Relaxed structures from a DFT study of B on Si's site at the 90° Shockley partial in Si (Fd-3m)

They can include metastable forms and reference structures, such as a clean host or a free molecule. Learned potentials proposed many of the starting structures, and made any amorphous part.

The defect in the dipole's cell (BSi575, charge -1), relaxed in r2SCAN:
576
Lattice="18.8602 -18.9094 0.0129 21.0645 18.9094 -0.0214 0 0 15.3992" pbc="T T T"
Si 19.64 -16.149 0.019
Si 21.828 -15.346 0.019
Si 15.073 -12.996 0.015
Si 21.741 -12.987 0.013
Si 17.295 -12.2 0.017
Si 23.925 -12.155 0.011
Si 10.55 -9.868 0.018
Si 17.269 -9.834 0.012
Si 23.905 -9.812 0.006
Si 19.495 -9.047 0.01
Si 19.532 -6.686 0.009
Si 8.259 -5.885 0.011
Si 15.075 -5.895 0.006
Si 21.761 -5.896 0.002
Si 15.176 -3.528 0.005
Si 3.676 -2.759 0.021
Si 17.453 -2.756 0.004
Si 17.744 -0.405 0.013
Si 1.078 0.396 0.03
Si 19.983 0.396 -0.006
Si 20.263 2.746 0.007
Si 34.014 2.704 0.015
Si 7.34 2.792 0.002
Si 13.744 2.898 0.017
Si 29.33 3.421 0.044
Si 22.514 3.538 0.006
Si 36.223 3.548 0.005
Si 15.954 3.607 0.007
Si 29.361 5.82 0.022
Si 16.014 5.943 0.01
Si 22.619 5.897 0.005
Si 31.608 6.639 0
Si 18.226 6.711 0.004
Si 24.865 6.669 0.008
Si 24.893 9.038 0.005
Si 11.638 9.07 -0.011
Si 18.245 9.058 0.005
Si 13.845 9.83 0.025
Si 20.454 9.848 -0.001
Si 27.128 9.824 0.016
Si 20.418 12.204 -0.003
Si 27.102 12.201 0.002
Si 16.012 12.944 -0.012
Si 22.628 12.992 -0.004
Si 22.532 15.352 -0.007
Si 18.095 16.134 -0.011
Si 30.512 -2.853 0.124
Si 3.345 -0.399 0.081
Si 7.629 0.428 0.072
Si 13.817 12.163 0.055
Si 13.35 0.615 0.263
Si 31.115 -0.622 0.651
Si 11.136 0.618 1.255
Si 33.32 -0.606 1.655
Si 11.723 -3.424 1.806
Si 10.579 2.869 1.76
Si 16.323 -16.146 1.942
Si 18.523 -15.345 1.945
Si 18.425 -12.987 1.939
Si 25.025 -12.955 1.922
Si 13.897 -12.255 1.938
Si 20.632 -12.195 1.937
Si 13.896 -9.862 1.93
Si 20.603 -9.838 1.932
Si 27.186 -9.811 1.903
Si 16.137 -9.06 1.939
Si 29.396 -9.066 1.914
Si 9.431 -9.044 1.944
Si 22.81 -9.036 1.932
Si 16.175 -6.683 1.94
Si 22.845 -6.686 1.928
Si 29.381 -6.739 1.905
Si 9.436 -6.639 1.931
Si 18.424 -5.904 1.935
Si 25.06 -5.9 1.915
Si 11.689 -5.824 1.87
Si 18.543 -3.541 1.933
Si 25.15 -3.546 1.916
Si 33.713 -2.899 1.916
Si 20.803 -2.755 1.913
Si 27.374 -2.802 1.874
Si 14.063 -2.699 1.909
Si 21.055 -0.401 1.912
Si 27.598 -0.441 1.875
Si 23.325 0.383 1.859
Si 37.701 0.401 1.913
Si 23.626 2.731 1.918
Si 4.076 2.762 1.934
Si 16.968 2.757 1.937
Si 32.728 3.382 1.931
Si 19.196 3.545 1.934
Si 25.926 3.465 1.904
Si 6.227 3.611 1.905
Si 12.712 3.734 1.922
Si 25.993 5.848 1.918
Si 32.721 5.798 1.922
Si 19.297 5.901 1.93
Si 12.733 6.042 1.931
Si 14.949 6.742 1.935
Si 21.523 6.695 1.929
Si 8.343 6.775 1.861
Si 28.267 9.023 1.939
Si 14.949 9.07 1.945
Si 21.554 9.055 1.928
Si 17.149 9.85 1.929
Si 23.781 9.841 1.927
Si 17.11 12.193 1.926
Si 23.753 12.207 1.925
Si 19.303 12.988 1.922
Si 25.977 13.006 1.928
Si 19.203 15.339 1.914
Si 21.39 16.141 1.917
Si 21.075 18.501 1.926
Si 31.58 -6 2.014
Si 4.831 -3.537 1.95
Si 7.056 -2.707 1.958
Si 14.532 -0.37 2.01
Si 4.477 0.414 2.001
Si 16.751 0.402 1.961
Si 30.38 2.637 2.03
Si 28.251 6.621 1.961
Si 31.527 -3.675 2.056
Si 6.791 -0.339 2.107
Si 29.795 0.332 2.316
Si 11.235 -0.34 3.463
Si 34.238 0.332 3.674
Si 9.468 3.688 3.695
Si 26.091 -9.063 3.837
Si 12.778 -9.032 3.847
Si 26.094 -6.735 3.844
Si 12.797 -6.631 3.825
Si 28.308 -6.03 3.847
Si 28.319 -3.724 3.826
Si 21.86 -3.548 3.849
Si 24.087 -2.761 3.842
Si 10.662 -2.648 3.755
Si 24.295 -0.407 3.824
Si 36.553 -0.418 3.783
Si 1.098 0.403 3.846
Si 26.515 0.357 3.774
Si 33.982 2.7 3.828
Si 13.685 2.788 3.829
Si 22.529 3.535 3.844
Si 36.206 3.529 3.836
Si 22.63 5.899 3.848
Si 9.449 6.013 3.763
Si 24.88 6.671 3.842
Si 11.638 6.788 3.848
Si 24.912 9.05 3.845
Si 11.628 9.111 3.849
Si 20.408 12.194 3.848
Si 27.146 12.248 3.848
Si 22.617 12.981 3.848
Si 22.513 15.339 3.842
Si 18.089 16.143 3.833
Si 19.646 -16.146 3.869
Si 21.832 -15.341 3.87
Si 15.064 -13.013 3.859
Si 21.736 -12.99 3.862
Si 17.288 -12.214 3.861
Si 23.927 -12.191 3.857
Si 10.549 -9.874 3.864
Si 17.266 -9.848 3.859
Si 23.893 -9.847 3.854
Si 19.491 -9.059 3.857
Si 19.529 -6.698 3.856
Si 15.06 -5.869 3.863
Si 21.754 -5.903 3.853
Si 8.323 -5.806 3.865
Si 34.792 -3.609 3.87
Si 15.14 -3.491 3.867
Si 8.311 -3.39 3.855
Si 3.65 -2.768 3.866
Si 17.438 -2.743 3.861
Si 3.331 -0.407 3.871
Si 17.729 -0.393 3.921
Si 13.432 0.429 3.902
Si 20.001 0.393 3.87
Si 20.277 2.746 3.854
Si 26.986 2.685 3.877
Si 7.295 2.895 3.856
Si 15.903 3.555 3.858
Si 29.356 5.814 3.917
Si 15.991 5.908 3.86
Si 31.608 6.63 3.856
Si 18.208 6.689 3.854
Si 18.234 9.04 3.851
Si 13.85 9.825 3.875
Si 20.443 9.837 3.853
Si 27.151 9.854 3.856
Si 13.829 12.148 3.903
Si 16.009 12.959 3.859
Si 30.453 -2.871 4.016
Si 29.322 3.414 3.98
Si 7.703 0.604 4.124
Si 29.9 -0.621 4.527
Si 9.908 0.61 5.124
Si 27.69 -0.622 5.526
Si 10.445 2.855 5.628
Si 11.717 -3.434 5.74
Si 33.404 -0.432 5.714
Si 37.688 0.392 5.703
Si 8.356 6.754 5.714
Si 21.095 18.508 5.742
Si 16.296 -16.157 5.787
Si 18.505 -15.358 5.792
Si 18.413 -12.998 5.79
Si 25.023 -12.942 5.796
Si 13.94 -12.208 5.784
Si 20.622 -12.207 5.789
Si 20.59 -9.851 5.786
Si 13.917 -9.832 5.771
Si 27.193 -9.822 5.759
Si 9.43 -9.05 5.791
Si 22.798 -9.057 5.78
Si 29.397 -9.055 5.793
Si 16.153 -9.047 5.782
Si 16.186 -6.679 5.778
Si 22.822 -6.711 5.781
Si 29.39 -6.733 5.8
Si 9.436 -6.648 5.787
Si 31.596 -5.998 5.842
Si 18.432 -5.905 5.781
Si 25.032 -5.941 5.774
Si 11.684 -5.832 5.764
Si 4.816 -3.554 5.781
Si 25.093 -3.606 5.777
Si 18.542 -3.546 5.78
Si 27.304 -2.905 5.766
Si 20.793 -2.752 5.779
Si 33.69 -2.795 5.783
Si 7.026 -2.71 5.771
Si 14.029 -2.695 5.818
Si 21.068 -0.402 5.791
Si 4.316 0.407 5.822
Si 16.594 0.406 5.846
Si 23.306 0.399 5.773
Si 16.957 2.75 5.785
Si 23.602 2.748 5.782
Si 4.079 2.773 5.783
Si 19.194 3.537 5.777
Si 25.878 3.517 5.784
Si 32.855 3.502 5.788
Si 6.236 3.632 5.8
Si 12.656 3.595 5.754
Si 12.697 5.943 5.762
Si 19.296 5.897 5.777
Si 25.974 5.883 5.782
Si 32.783 5.877 5.776
Si 14.913 6.701 5.784
Si 21.526 6.685 5.775
Si 28.23 6.656 5.813
Si 14.93 9.041 5.797
Si 21.554 9.046 5.774
Si 28.259 9.043 5.789
Si 17.139 9.819 5.776
Si 23.783 9.825 5.774
Si 17.111 12.162 5.772
Si 23.749 12.192 5.769
Si 19.297 12.987 5.771
Si 25.97 12.99 5.771
Si 19.198 15.345 5.764
Si 21.39 16.144 5.766
Si 31.564 -3.676 5.893
Si 6.526 -0.374 5.883
Si 14.27 -0.332 5.947
Si 30.632 2.672 5.891
Si 31.219 0.363 6.179
Si 9.814 -0.372 7.31
Si 26.778 0.318 7.546
Si 10.411 -2.681 7.596
Si 24.455 -0.413 7.641
Si 34.508 0.367 7.603
Si 9.465 3.68 7.588
Si 9.44 6.003 7.642
Si 19.64 -16.15 7.718
Si 21.828 -15.347 7.719
Si 15.072 -12.998 7.715
Si 21.739 -12.989 7.714
Si 17.293 -12.202 7.717
Si 23.924 -12.158 7.712
Si 10.55 -9.868 7.718
Si 17.266 -9.836 7.713
Si 23.901 -9.816 7.709
Si 12.787 -9.053 7.699
Si 19.491 -9.05 7.712
Si 26.107 -9.032 7.686
Si 12.819 -6.667 7.676
Si 19.527 -6.689 7.712
Si 26.127 -6.692 7.704
Si 8.259 -5.885 7.71
Si 15.076 -5.895 7.706
Si 21.755 -5.9 7.71
Si 28.339 -5.925 7.725
Si 34.787 -3.63 7.691
Si 8.186 -3.511 7.698
Si 15.18 -3.528 7.707
Si 21.865 -3.541 7.71
Si 3.674 -2.759 7.719
Si 17.458 -2.757 7.71
Si 24.1 -2.756 7.705
Si 17.744 -0.406 7.714
Si 36.718 -0.412 7.664
Si 1.077 0.395 7.729
Si 19.984 0.395 7.698
Si 20.264 2.745 7.708
Si 27.026 2.678 7.672
Si 34.012 2.703 7.717
Si 7.34 2.793 7.701
Si 13.743 2.899 7.715
Si 22.516 3.538 7.709
Si 36.222 3.547 7.705
Si 15.954 3.607 7.706
Si 29.362 5.819 7.725
Si 16.014 5.943 7.708
Si 22.619 5.897 7.706
Si 31.609 6.639 7.701
Si 18.226 6.711 7.703
Si 24.868 6.663 7.714
Si 11.641 6.756 7.686
Si 24.894 9.034 7.707
Si 11.633 9.081 7.698
Si 18.244 9.058 7.704
Si 13.844 9.83 7.725
Si 20.454 9.848 7.698
Si 27.128 9.823 7.716
Si 20.416 12.204 7.695
Si 27.103 12.2 7.702
Si 16.011 12.944 7.69
Si 22.627 12.991 7.695
Si 22.53 15.351 7.691
Si 18.088 16.132 7.691
Si 28.373 -3.582 7.761
Si 3.344 -0.399 7.78
Si 7.629 0.429 7.771
Si 29.333 3.419 7.753
Si 13.817 12.162 7.758
Si 30.588 -2.857 7.859
Si 13.351 0.616 7.962
Si 31.121 -0.612 8.37
Si 11.136 0.618 8.954
Si 33.328 -0.606 9.363
Si 11.723 -3.424 9.506
Si 10.579 2.87 9.459
Si 16.323 -16.146 9.642
Si 18.524 -15.345 9.644
Si 18.425 -12.987 9.639
Si 25.025 -12.955 9.623
Si 13.896 -12.257 9.639
Si 20.632 -12.195 9.637
Si 13.896 -9.863 9.631
Si 20.603 -9.839 9.634
Si 27.186 -9.812 9.609
Si 16.136 -9.061 9.64
Si 29.395 -9.065 9.637
Si 9.431 -9.045 9.644
Si 22.81 -9.037 9.636
Si 16.174 -6.684 9.642
Si 22.844 -6.686 9.635
Si 9.436 -6.639 9.631
Si 18.424 -5.905 9.64
Si 25.058 -5.902 9.634
Si 11.689 -5.824 9.569
Si 4.831 -3.537 9.648
Si 18.543 -3.541 9.647
Si 25.15 -3.548 9.638
Si 33.718 -2.898 9.638
Si 20.803 -2.755 9.647
Si 14.063 -2.699 9.608
Si 21.056 -0.401 9.616
Si 27.596 -0.449 9.596
Si 23.326 0.383 9.569
Si 37.703 0.401 9.615
Si 23.626 2.73 9.623
Si 4.076 2.762 9.634
Si 16.968 2.757 9.636
Si 32.726 3.378 9.634
Si 19.196 3.545 9.634
Si 25.927 3.457 9.635
Si 6.227 3.611 9.605
Si 12.712 3.735 9.62
Si 25.994 5.843 9.631
Si 32.72 5.795 9.623
Si 19.297 5.901 9.629
Si 12.733 6.043 9.63
Si 14.948 6.743 9.634
Si 21.523 6.695 9.629
Si 8.343 6.774 9.562
Si 28.267 9.022 9.639
Si 14.949 9.07 9.645
Si 21.554 9.055 9.627
Si 17.149 9.85 9.629
Si 23.781 9.841 9.627
Si 17.11 12.193 9.627
Si 23.753 12.207 9.623
Si 19.304 12.988 9.622
Si 25.977 13.006 9.627
Si 19.203 15.339 9.614
Si 21.39 16.141 9.615
Si 21.076 18.501 9.626
Si 29.38 -6.738 9.658
Si 31.584 -6.009 9.72
Si 27.374 -2.806 9.731
Si 7.056 -2.707 9.656
Si 14.532 -0.37 9.709
Si 4.476 0.414 9.7
Si 16.751 0.402 9.661
Si 30.378 2.624 9.74
Si 28.251 6.62 9.664
Si 31.538 -3.688 9.805
Si 6.79 -0.34 9.806
Si 29.791 0.315 10.046
Si 11.235 -0.34 11.162
Si 34.242 0.333 11.38
Si 9.468 3.686 11.394
Si 26.091 -9.06 11.54
Si 12.777 -9.033 11.547
Si 12.796 -6.632 11.525
Si 10.661 -2.648 11.454
Si 24.305 -0.417 11.524
Si 36.557 -0.417 11.485
Si 26.537 0.3 11.532
Si 1.099 0.404 11.546
Si 33.985 2.701 11.529
Si 13.685 2.786 11.527
Si 22.528 3.534 11.547
Si 36.209 3.531 11.536
Si 22.63 5.899 11.548
Si 9.45 6.011 11.464
Si 24.879 6.673 11.546
Si 18.234 9.04 11.55
Si 24.911 9.052 11.546
Si 20.409 12.194 11.548
Si 27.145 12.249 11.547
Si 22.617 12.982 11.546
Si 22.514 15.34 11.54
Si 18.099 16.145 11.537
Si 19.647 -16.146 11.569
Si 21.832 -15.34 11.57
Si 15.066 -13.011 11.559
Si 21.737 -12.989 11.563
Si 17.29 -12.212 11.562
Si 23.927 -12.189 11.558
Si 10.548 -9.875 11.564
Si 17.269 -9.846 11.56
Si 23.895 -9.845 11.557
Si 19.494 -9.056 11.559
Si 19.534 -6.696 11.559
Si 26.1 -6.734 11.562
Si 28.291 -5.966 11.578
Si 15.059 -5.869 11.564
Si 21.759 -5.899 11.561
Si 8.322 -5.806 11.564
Si 34.806 -3.609 11.58
Si 15.136 -3.491 11.569
Si 21.9 -3.547 11.571
Si 8.31 -3.39 11.554
Si 3.651 -2.768 11.564
Si 24.142 -2.772 11.598
Si 17.432 -2.743 11.567
Si 3.332 -0.407 11.57
Si 17.729 -0.392 11.622
Si 13.432 0.428 11.601
Si 20.002 0.394 11.574
Si 26.995 2.644 11.601
Si 20.275 2.746 11.555
Si 7.295 2.893 11.556
Si 15.903 3.556 11.557
Si 29.356 5.81 11.618
Si 15.991 5.908 11.559
Si 31.607 6.629 11.556
Si 18.208 6.689 11.553
Si 11.641 6.78 11.551
Si 11.633 9.101 11.559
Si 13.852 9.822 11.578
Si 20.444 9.837 11.552
Si 27.15 9.855 11.556
Si 13.832 12.145 11.612
Si 16.011 12.958 11.562
Si 30.412 -2.896 11.741
Si 29.321 3.41 11.686
Si 28.214 -3.648 11.786
Si 7.703 0.603 11.823
Si 29.857 -0.659 12.256
Si 9.907 0.608 12.824
Si 27.634 -0.89 13.242
Si 10.445 2.853 13.327
Si 11.713 -3.434 13.439
Si 33.391 -0.432 13.41
Si 37.691 0.395 13.404
Si 8.357 6.752 13.414
Si 21.097 18.509 13.443
Si 16.3 -16.154 13.487
Si 18.508 -15.353 13.492
Si 18.419 -12.992 13.49
Si 25.024 -12.942 13.496
Si 13.94 -12.207 13.484
Si 20.629 -12.197 13.488
Si 13.918 -9.831 13.471
Si 20.604 -9.837 13.486
Si 27.194 -9.825 13.459
Si 9.43 -9.05 13.49
Si 29.397 -9.054 13.493
Si 16.154 -9.046 13.482
Si 22.813 -9.032 13.479
Si 16.187 -6.679 13.478
Si 22.858 -6.677 13.481
Si 29.381 -6.733 13.5
Si 9.435 -6.648 13.486
Si 31.588 -5.995 13.543
Si 18.432 -5.903 13.481
Si 25.065 -5.863 13.473
Si 11.683 -5.832 13.463
Si 4.816 -3.554 13.48
Si 18.546 -3.545 13.479
Si 25.367 -3.519 13.473
B 27.311 -2.9 13.462
Si 20.799 -2.754 13.479
Si 33.691 -2.793 13.483
Si 7.026 -2.71 13.471
Si 14.023 -2.694 13.518
Si 21.073 -0.403 13.491
Si 4.316 0.407 13.522
Si 16.593 0.408 13.545
Si 23.314 0.392 13.473
Si 23.603 2.742 13.481
Si 4.079 2.773 13.483
Si 16.956 2.751 13.484
Si 19.192 3.538 13.477
Si 25.88 3.511 13.483
Si 32.857 3.503 13.487
Si 6.236 3.631 13.5
Si 12.658 3.589 13.454
Si 12.701 5.935 13.462
Si 19.295 5.898 13.477
Si 25.975 5.879 13.481
Si 32.784 5.877 13.476
Si 14.914 6.699 13.484
Si 21.524 6.685 13.474
Si 28.229 6.658 13.511
Si 14.933 9.039 13.499
Si 21.554 9.046 13.474
Si 28.258 9.044 13.488
Si 17.141 9.818 13.476
Si 23.781 9.829 13.473
Si 17.114 12.16 13.472
Si 23.749 12.195 13.469
Si 19.3 12.987 13.471
Si 25.97 12.991 13.471
Si 19.207 15.345 13.465
Si 21.397 16.145 13.466
Si 31.566 -3.672 13.599
Si 6.526 -0.375 13.583
Si 14.269 -0.332 13.646
Si 30.636 2.671 13.589
Si 31.199 0.359 13.869
Si 9.814 -0.373 15.01
Si 28.258 -3.5 15.198
Si 26.791 0.272 15.2
Si 24.157 -2.77 15.346
Si 10.409 -2.681 15.297
Si 24.464 -0.423 15.342
Si 34.502 0.368 15.296
Si 9.465 3.678 15.287
Si 9.441 6.001 15.341
Si 12.786 -9.053 15.398
Si 26.109 -9.025 15.382
Si 12.818 -6.667 15.375
Si 26.137 -6.686 15.384
Si 28.328 -5.859 15.393
Si 34.797 -3.63 15.382
Si 8.185 -3.511 15.399
Si 21.904 -3.54 15.388
Si 36.714 -0.41 15.361
Si 27.032 2.646 15.352
Si 11.644 6.747 15.383
